Relaxed crystal structures

NaErPd6O8 (Pm-3), relaxed in r2SCAN:
{"group": "Pm-3", "cell": {"a": 5.746}, "sites": [["Na", "1a", 0, 0, 0], ["Er", "1b", 0.5, 0.5, 0.5], ["Pd", "6f", 0.2498, 0, 0.5], ["O", "8i", 0.2604, 0.2604, 0.2604]]}

Na3Er4CuPd24O32 (Imm2), relaxed in PBEsol:
{"group": "Imm2", "cell": {"a": 11.423, "b": 11.424, "c": 11.434}, "sites": [["Cu", "2a", 0, 0, 0.0497], ["Na", "2a", 0, 0, 0.5014], ["Na", "2b", 0, 0.5, -0.0007], ["Na", "2b", 0, 0.5, 0.5002], ["Er", "8e", 0.2505, 0.2501, 0.25], ["Pd", "4c", 0.1259, 0, 0.2514], ["Pd", "4c", 0.3749, 0, 0.2502], ["Pd", "4c", 0.1247, 0, 0.7507], ["Pd", "4c", 0.3749, 0, 0.7501], ["Pd", "8e", 0.2497, 0.1247, -0.0009], ["Pd", "8e", 0.2501, 0.1254, 0.5003], ["Pd", "4d", 0, 0.2507, 0.1243], ["Pd", "4d", 0, 0.2499, 0.3749], ["Pd", "4d", 0, 0.2503, 0.6253], ["Pd", "4d", 0, 0.2489, 0.875], ["O", "8e", 0.1279, 0.1277, 0.1272], ["O", "8e", 0.1307, 0.1304, 0.3704], ["O", "8e", 0.1299, 0.1301, 0.6305], ["O", "8e", 0.1315, 0.1311, 0.8682], ["O", "8e", 0.1302, 0.3698, 0.1305], ["O", "8e", 0.1299, 0.3698, 0.3698], ["O", "8e", 0.1308, 0.37, 0.6301], ["O", "8e", 0.1299, 0.3695, 0.8701]]}

Na3Er4CuPd24O32 (Imm2), relaxed in r2SCAN:
{"group": "Imm2", "cell": {"a": 11.489, "b": 11.489, "c": 11.499}, "sites": [["Cu", "2a", 0, 0, 0.0463], ["Na", "2a", 0, 0, 0.5015], ["Na", "2b", 0, 0.5, -0.001], ["Na", "2b", 0, 0.5, 0.5004], ["Er", "8e", 0.2507, 0.2503, 0.2501], ["Pd", "4c", 0.1256, 0, 0.2513], ["Pd", "4c", 0.3751, 0, 0.2502], ["Pd", "4c", 0.1244, 0, 0.7506], ["Pd", "4c", 0.3752, 0, 0.7501], ["Pd", "8e", 0.2497, 0.1245, -0.0008], ["Pd", "8e", 0.2501, 0.125, 0.5003], ["Pd", "4d", 0, 0.2506, 0.1242], ["Pd", "4d", 0, 0.2499, 0.3752], ["Pd", "4d", 0, 0.2503, 0.625], ["Pd", "4d", 0, 0.249, 0.8753], ["O", "8e", 0.1283, 0.1282, 0.1278], ["O", "8e", 0.1307, 0.1305, 0.3701], ["O", "8e", 0.13, 0.1302, 0.6304], ["O", "8e", 0.1318, 0.1314, 0.868], ["O", "8e", 0.1304, 0.3697, 0.1306], ["O", "8e", 0.13, 0.3698, 0.3698], ["O", "8e", 0.1309, 0.3699, 0.6303], ["O", "8e", 0.13, 0.3695, 0.8701]]}

Na3Er4CuPd24O32 (Imm2), relaxed in HSE06:
{"group": "Imm2", "cell": {"a": 11.441, "b": 11.441, "c": 11.441}, "sites": [["Cu", "2a", 0, 0, 0.02], ["Na", "2a", 0, 0, 0.5004], ["Na", "2b", 0, 0.5, -0.0002], ["Na", "2b", 0, 0.5, 0.5], ["Er", "8e", 0.2504, 0.2502, 0.2501], ["Pd", "4c", 0.1247, 0, 0.2502], ["Pd", "4c", 0.3749, 0, 0.2502], ["Pd", "4c", 0.1245, 0, 0.7506], ["Pd", "4c", 0.375, 0, 0.75], ["Pd", "8e", 0.2497, 0.1245, -0.0003], ["Pd", "8e", 0.2499, 0.125, 0.5001], ["Pd", "4d", 0, 0.2501, 0.1246], ["Pd", "4d", 0, 0.25, 0.375], ["Pd", "4d", 0, 0.2502, 0.6251], ["Pd", "4d", 0, 0.2494, 0.8755], ["O", "8e", 0.1293, 0.1294, 0.1293], ["O", "8e", 0.1304, 0.1303, 0.3696], ["O", "8e", 0.1301, 0.1303, 0.6305], ["O", "8e", 0.1307, 0.1306, 0.8693], ["O", "8e", 0.1304, 0.3696, 0.1304], ["O", "8e", 0.1303, 0.3697, 0.3697], ["O", "8e", 0.1307, 0.3698, 0.6303], ["O", "8e", 0.1302, 0.3695, 0.8699]]}

Na3Er4Pd24AuO32 (Im-3), relaxed in r2SCAN:
{"group": "Im-3", "cell": {"a": 11.508}, "sites": [["Na", "6b", 0, 0.5, 0.5], ["Er", "8c", 0.25, 0.25, 0.25], ["Pd", "24g", 0, 0.1252, 0.2504], ["Pd", "24g", 0, 0.3753, 0.25], ["Au", "2a", 0, 0, 0], ["O", "16f", 0.1328, 0.1328, 0.1328], ["O", "48h", 0.1299, 0.3699, 0.3699]]}

Na3Er4MgPd24O32 (Imm2), relaxed in r2SCAN:
{"group": "Imm2", "cell": {"a": 11.492, "b": 11.494, "c": 11.506}, "sites": [["Mg", "2a", 0, 0, 0.0332], ["Na", "2a", 0, 0, 0.5009], ["Na", "2b", 0, 0.5, 0.0003], ["Na", "2b", 0, 0.5, 0.5007], ["Er", "8e", 0.2519, 0.2516, 0.2515], ["Pd", "4c", 0.1254, 0, 0.2509], ["Pd", "4c", 0.3745, 0, 0.2501], ["Pd", "4c", 0.1244, 0, 0.7492], ["Pd", "4c", 0.3751, 0, 0.7511], ["Pd", "8e", 0.25, 0.1243, -0.0009], ["Pd", "8e", 0.2506, 0.1253, 0.5004], ["Pd", "4d", 0, 0.2503, 0.1242], ["Pd", "4d", 0, 0.2491, 0.3747], ["Pd", "4d", 0, 0.2504, 0.6249], ["Pd", "4d", 0, 0.2502, 0.8749], ["O", "8e", 0.1201, 0.1201, 0.1199], ["O", "8e", 0.132, 0.1306, 0.3691], ["O", "8e", 0.1302, 0.1305, 0.6301], ["O", "8e", 0.1284, 0.1282, 0.8708], ["O", "8e", 0.1308, 0.3688, 0.1321], ["O", "8e", 0.1298, 0.369, 0.3703], ["O", "8e", 0.1321, 0.3692, 0.631], ["O", "8e", 0.1299, 0.3697, 0.87]]}

Na3Er4CuPd24O32 (R3), relaxed in PBEsol:
{"group": "R3", "cell": {"a": 16.133, "c": 9.92}, "sites": [["Cu", "3a", 0, 0, 0.0473], ["Na", "9b", 0.6662, 0.8334, 0.3335], ["Er", "3a", 0, 0, 0.5025], ["Er", "9b", 0.3329, 0.1667, 0.1661], ["Pd", "9b", 0.0005, 0.1259, 0.2509], ["Pd", "9b", 0.1659, 0.2078, 0.0824], ["Pd", "9b", 0.8335, 0.0416, 0.4166], ["Pd", "9b", 0.3331, 0.2919, 0.9169], ["Pd", "9b", 0, 0.8753, 0.7505], ["Pd", "9b", 0.8336, 0.7925, 0.916], ["Pd", "9b", 0.1667, 0.9581, 0.584], ["Pd", "9b", 0.6668, 0.7084, 0.083], ["O", "3a", 0, 0, 0.2601], ["O", "3a", 0, 0, 0.7378], ["O", "9b", 0.1692, 0.0841, 0.0843], ["O", "9b", 0.8254, 0.9128, 0.9118], ["O", "9b", 0.666, 0.8331, 0.5945], ["O", "9b", 0.6666, 0.8334, 0.0724], ["O", "9b", 0.84, 0.9197, 0.421], ["O", "9b", 0.4934, 0.7467, 0.2471], ["O", "9b", 0.5801, 0.9202, 0.4202], ["O", "9b", 0.7531, 0.7462, 0.2463], ["O", "9b", 0.58, 0.6599, 0.4202], ["O", "9b", 0.7542, 0.0068, 0.246]]}

Na3Er4Pd24GaO32 (Im-3), relaxed in r2SCAN:
{"group": "Im-3", "cell": {"a": 11.512}, "sites": [["Na", "6b", 0, 0.5, 0.5], ["Er", "8c", 0.25, 0.25, 0.25], ["Pd", "24g", 0, 0.1253, 0.2504], ["Pd", "24g", 0, 0.3753, 0.25], ["Ga", "2a", 0, 0, 0], ["O", "16f", 0.1334, 0.1334, 0.1334], ["O", "48h", 0.1298, 0.3699, 0.3699]]}
